Relaxed surfaces of W4Ta4CuHg (C2/m)

Miller indices refer to the conventional cell with roughly a = 4.6 Å, b = 3.2 Å, c = 45.6 Å, beta = 89.3°. A slab's termination, or an adsorbate's site, needn't be the most stable one. Unless it was free, the lattice is the bulk crystal's, which may come from another functional.

A (001) slab (2 Cu, 2 Hg, 8 Ta and 8 W atoms), relaxed in r2SCAN:
20
Lattice="2.8092 0 0 0.9384 2.6478 0 0 0 57.363" pbc="T T F"
Hg 2.308 1.63 7.43
Cu 0.933 0.659 9.7
Ta 2.826 1.997 11.79
W 0.953 0.673 14.025
Ta 2.826 1.997 16.289
W 0.95 0.672 18.547
Ta 2.822 1.994 20.806
W 0.945 0.668 23.068
Ta 2.816 1.989 25.325
W 0.938 0.663 27.6
W 2.809 1.985 29.763
Ta 0.932 0.658 32.038
W 2.803 1.98 34.295
Ta 0.926 0.654 36.557
W 2.797 1.976 38.816
Ta 0.922 0.651 41.074
W 2.795 1.974 43.338
Ta 0.921 0.651 45.573
Cu 2.815 1.989 47.663
Hg 1.44 1.017 49.933

A (100) slab (10 Cu, 10 Hg, 40 Ta and 40 W atoms), relaxed in r2SCAN with the first 22 atoms held:
100
Lattice="3.242 0 0 0 45.4498 0 0 0 25.8626" pbc="T T F"
Hg 0 21.167 11.53
Hg 0 24.146 12.038
Cu 1.621 26.392 12.702
Ta 0 28.483 12.76
W 1.621 30.719 12.784
Ta 0 32.987 12.806
W 1.621 35.244 12.829
W 0 1.002 12.942
Ta 0 37.5 12.853
W 1.621 39.76 12.875
Ta 0 42.015 12.898
W 1.621 44.288 12.92
Ta 1.621 3.275 12.965
W 0 5.53 12.987
Ta 1.621 7.79 13.01
W 0 10.046 13.033
Ta 1.621 12.303 13.056
W 0 14.57 13.079
Ta 1.621 16.807 13.103
Cu 0 18.897 13.161
Hg 1.621 21.144 13.824
Hg 1.621 24.123 14.333
Hg 0 26.215 6.548
Ta 0 28.748 8.209
Ta 0 33.106 8.176
Ta 0 37.566 8.232
W 1.621 30.846 8.304
Ta 0 42.068 8.285
Ta 1.621 3.32 8.352
Ta 1.621 7.828 8.393
Ta 1.621 12.312 8.433
W 1.621 35.318 8.373
W 1.621 39.809 8.424
W 0 1.038 8.484
W 0 5.579 8.537
W 1.621 44.347 8.464
W 0 10.082 8.583
W 0 14.583 8.62
Ta 1.621 16.694 8.555
Hg 1.621 21.004 8.663
Cu 1.621 26.514 8.721
Cu 0 18.877 9.085
Hg 1.621 23.901 9.088
Ta 1.621 28.565 10.453
W 0 30.8 10.519
Ta 1.621 33.044 10.497
W 0 35.282 10.546
Ta 1.621 37.533 10.544
W 0 39.789 10.589
Ta 1.621 42.036 10.591
W 0 44.298 10.641
W 1.621 1.041 10.663
Ta 0 3.304 10.657
W 1.621 5.551 10.701
Ta 0 7.81 10.702
W 1.621 10.065 10.748
Ta 0 12.309 10.747
Cu 0 26.437 10.685
W 1.621 14.561 10.819
Ta 0 16.807 10.805
Cu 1.621 18.929 11.126
Cu 0 26.361 14.737
W 0 30.729 15.044
Ta 1.621 28.483 15.057
Ta 1.621 32.981 15.116
W 0 35.225 15.115
W 1.621 0.991 15.221
Cu 1.621 18.853 15.178
Ta 1.621 37.48 15.161
W 0 39.739 15.162
Ta 1.621 41.986 15.205
W 0 44.249 15.199
Ta 0 3.253 15.272
W 1.621 5.5 15.274
Ta 0 7.757 15.318
W 1.621 10.007 15.317
W 1.621 14.49 15.344
Ta 0 12.246 15.365
Ta 0 16.725 15.41
Hg 0 21.388 16.775
Cu 1.621 26.413 16.778
Cu 0 18.776 17.142
Hg 0 24.286 17.199
W 1.621 30.707 17.242
Ta 0 28.595 17.308
W 1.621 35.208 17.279
W 1.621 39.711 17.325
W 0 0.943 17.398
W 0 5.481 17.439
Ta 0 32.978 17.43
W 1.621 44.252 17.378
W 0 9.972 17.49
Ta 0 37.462 17.47
Ta 0 41.969 17.511
Ta 1.621 3.222 17.578
Ta 1.621 7.723 17.63
W 0 14.444 17.558
Ta 1.621 12.184 17.687
Ta 1.621 16.542 17.654
Hg 1.621 19.075 19.315
